Relaxed surfaces of NbSc2Ni9 (P63/mmc)

Miller indices refer to the conventional cell with roughly a = 5.2 Å, c = 12.7 Å. A slab's termination, or an adsorbate's site, needn't be the most stable one. Unless it was free, the lattice is the bulk crystal's, which may come from another functional.

A (0001) slab (2 Nb, 18 Ni and 4 Sc atoms), relaxed in r2SCAN:
24
Lattice="5.185 0 0 -2.5925 4.4904 0 0 0 25.3898" pbc="T T F"
Sc 0 2.994 7.38
Ni 1.274 0.736 7.522
Ni 3.911 0.736 7.522
Ni 2.593 3.019 7.522
Nb 0 0 9.517
Ni 2.593 0.089 9.549
Ni 1.373 2.201 9.549
Ni 3.812 2.201 9.549
Ni 1.275 0.736 11.639
Ni 3.91 0.736 11.639
Sc 0 2.994 11.587
Ni 2.593 3.018 11.639
Ni 0 1.473 13.751
Sc 2.593 1.497 13.803
Ni -1.317 3.754 13.751
Ni 1.317 3.754 13.751
Ni -1.219 2.29 15.841
Ni 1.219 2.29 15.841
Ni 0 4.401 15.841
Nb 0 0 15.873
Ni 0 1.471 17.868
Ni -1.319 3.755 17.868
Ni 1.319 3.755 17.868
Sc 2.593 1.497 18.009

A (10-10) slab (6 Nb, 54 Ni and 12 Sc atoms), relaxed in r2SCAN:
72
Lattice="5.185 0 0 0 12.6056 0 0 0 28.482" pbc="T T F"
Ni 1.394 9.454 7.65
Ni 3.791 9.454 7.65
Sc 0 7.352 8.156
Sc 0 11.557 8.156
Ni 2.593 7.32 8.395
Ni 2.593 11.588 8.395
Ni 1.34 1.067 9.059
Ni 3.845 1.067 9.059
Ni 1.34 5.236 9.059
Ni 3.845 5.236 9.059
Ni 0 3.151 9.332
Nb 2.593 3.151 9.803
Ni 0 9.454 9.837
Nb 2.593 9.454 9.777
Ni 1.275 7.345 10.479
Ni 3.91 7.345 10.479
Ni 1.275 11.563 10.479
Ni 3.91 11.563 10.479
Ni 2.593 1.074 11.241
Sc 0 1.198 11.204
Sc 0 5.105 11.204
Ni 2.593 5.229 11.241
Ni 1.191 9.454 11.941
Ni 3.994 9.454 11.941
Ni 1.424 3.151 12.108
Ni 3.761 3.151 12.108
Sc 2.593 7.41 12.726
Sc 2.593 11.499 12.726
Ni 0 7.337 12.752
Ni 0 11.572 12.752
Ni 1.27 1.058 13.513
Ni 3.915 1.058 13.513
Ni 1.27 5.245 13.513
Ni 3.915 5.245 13.513
Ni 2.593 3.151 14.193
Nb 0 9.454 14.215
Nb 0 3.151 14.267
Ni 2.593 9.454 14.289
Ni 1.27 7.361 14.969
Ni 3.915 7.361 14.969
Ni 1.27 11.548 14.969
Ni 3.915 11.548 14.969
Ni 0 1.034 15.73
Ni 0 5.269 15.73
Sc 2.593 1.107 15.756
Sc 2.593 5.196 15.756
Ni 1.424 9.454 16.374
Ni 3.761 9.454 16.374
Ni 1.191 3.151 16.541
Ni 3.994 3.151 16.541
Ni 2.593 7.377 17.241
Ni 2.593 11.532 17.241
Sc 0 7.5 17.278
Sc 0 11.408 17.278
Ni 1.275 1.043 18.003
Ni 3.91 1.043 18.003
Ni 1.275 5.26 18.003
Ni 3.91 5.26 18.003
Ni 0 3.151 18.645
Nb 2.593 3.151 18.705
Nb 2.593 9.454 18.679
Ni 0 9.454 19.15
Ni 1.34 7.369 19.423
Ni 3.845 7.369 19.423
Ni 1.34 11.539 19.423
Ni 3.845 11.539 19.423
Ni 2.593 1.018 20.087
Ni 2.593 5.285 20.087
Sc 0 1.049 20.326
Sc 0 5.254 20.326
Ni 1.394 3.151 20.832
Ni 3.791 3.151 20.832

A (10-11) slab (6 Nb, 54 Ni and 12 Sc atoms), relaxed in r2SCAN:
72
Lattice="5.185 0 0 2.5925 13.3815 0 0 0 26.9269" pbc="T T F"
Sc 5.185 9.707 7.42
Ni 2.593 9.91 7.829
Sc 5.185 2.921 8.008
Ni 1.32 5.208 8.23
Ni 3.865 5.208 8.23
Ni 1.356 0.713 8.299
Ni 3.829 0.713 8.299
Ni 2.593 2.96 8.291
Nb 2.593 7.398 8.269
Ni 5.185 7.311 8.35
Ni 3.895 11.633 8.839
Ni 6.475 11.633 8.839
Ni 3.927 9.081 9.59
Ni 6.443 9.081 9.59
Nb 2.593 13.351 10.247
Ni 5.185 13.366 10.199
Ni 1.25 2.19 10.269
Ni 3.935 2.19 10.269
Ni 5.185 4.398 10.305
Sc 2.593 4.479 10.32
Ni 3.97 6.662 10.302
Ni 6.4 6.662 10.302
Ni 2.592 10.873 10.935
Sc 5.185 10.926 10.982
Sc 2.593 8.327 11.708
Ni 5.185 8.354 11.754
Sc 2.592 1.383 12.376
Ni 5.185 1.434 12.374
Ni 1.274 3.665 12.404
Ni 3.911 3.665 12.404
Nb 5.185 5.865 12.44
Ni 3.791 12.571 12.44
Ni 6.579 12.571 12.44
Ni 2.593 5.854 12.532
Ni 3.911 10.116 13.109
Ni 6.459 10.116 13.109
Ni 3.911 7.606 13.817
Ni 6.459 7.606 13.817
Ni 2.592 11.869 14.395
Ni 1.319 0.675 14.523
Ni 3.866 0.675 14.523
Ni 1.394 5.151 14.487
Ni 3.791 5.151 14.487
Nb 5.185 11.858 14.487
Ni 2.593 2.907 14.553
Sc 5.185 2.957 14.551
Sc 2.592 9.395 15.218
Ni 5.185 9.368 15.173
Sc 5.185 6.797 15.945
Ni 2.593 6.849 15.991
Ni 3.97 11.06 16.625
Ni 6.4 11.06 16.625
Sc 2.592 13.243 16.607
Ni 5.185 13.324 16.622
Ni 1.343 2.15 16.658
Ni 3.842 2.15 16.658
Nb 2.592 4.372 16.679
Ni 5.185 4.356 16.728
Ni 3.927 8.641 17.337
Ni 6.443 8.642 17.337
Ni 1.29 6.089 18.088
Ni 3.895 6.089 18.088
Ni 5.185 1.381 18.636
Ni 1.236 3.628 18.628
Ni 3.948 3.628 18.628
Ni 5.185 10.411 18.577
Nb 2.593 10.324 18.658
Ni 3.865 12.515 18.696
Ni 6.505 12.514 18.696
Sc 2.593 1.42 18.919
Ni 2.593 7.813 19.098
Sc 5.185 8.015 19.507

A (10-12) slab (6 Nb, 54 Ni and 12 Sc atoms), relaxed in r2SCAN:
72
Lattice="5.185 0 0 0 15.4776 0 0 0 25.844" pbc="T T F"
Ni 1.354 14.318 7.526
Ni 3.831 14.318 7.526
Ni 1.222 1.319 7.614
Ni 3.963 1.319 7.614
Sc 2.593 3.487 7.89
Ni 0 3.433 8.191
Ni 1.275 5.574 8.755
Ni 3.91 5.574 8.755
Sc 2.593 10.183 9.027
Sc 0 12.812 9.134
Ni 0 -0.001 9.214
Ni 2.593 12.894 9.212
Nb 2.593 0.021 9.266
Nb 0 7.641 9.362
Ni 2.593 7.567 9.421
Ni 0 10.156 9.567
Ni 1.342 2.156 9.894
Ni 3.843 2.156 9.894
Ni 2.593 4.245 10.539
Sc 0 4.329 10.578
Ni 1.331 11.553 11.003
Ni 3.854 11.553 11.003
Ni 1.387 6.42 11.142
Ni 3.798 6.42 11.142
Ni 1.344 8.931 11.067
Ni 3.841 8.931 11.067
Ni 1.367 14.098 11.079
Ni 3.818 14.098 11.079
Sc 0 0.773 11.662
Ni 2.593 0.813 11.689
Ni 1.319 2.97 12.342
Ni 3.866 2.97 12.342
Ni 0 10.29 12.811
Nb 0 12.846 12.84
Ni 2.593 12.897 12.759
Sc 0 7.632 12.919
Sc 2.593 10.296 12.925
Nb 2.593 5.082 13.004
Ni 2.593 7.637 13.033
Ni 0 5.031 13.085
Ni 1.273 14.958 13.502
Ni 3.912 14.958 13.502
Ni 0 1.637 14.155
Sc 2.593 1.677 14.182
Ni 1.206 11.508 14.702
Ni 3.979 11.508 14.702
Ni 1.226 3.83 14.765
Ni 3.959 3.83 14.765
Ni 1.262 6.374 14.841
Ni 3.923 6.374 14.841
Ni 1.249 8.997 14.777
Ni 3.936 8.997 14.777
Sc 2.593 13.599 15.266
Ni 0 13.683 15.305
Ni 1.25 0.294 15.95
Ni 3.935 0.294 15.95
Ni 2.593 7.771 16.277
Ni 0 10.361 16.423
Nb 2.593 10.287 16.482
Nb 0 2.429 16.578
Ni 2.593 2.451 16.63
Ni 0 5.034 16.632
Sc 2.593 5.116 16.71
Sc 0 7.744 16.817
Ni 1.317 12.354 17.089
Ni 3.868 12.354 17.089
Ni 2.593 14.494 17.653
Sc 0 14.44 17.954
Ni 1.37 1.131 18.23
Ni 3.815 1.131 18.23
Ni 1.238 3.61 18.318
Ni 3.947 3.61 18.318
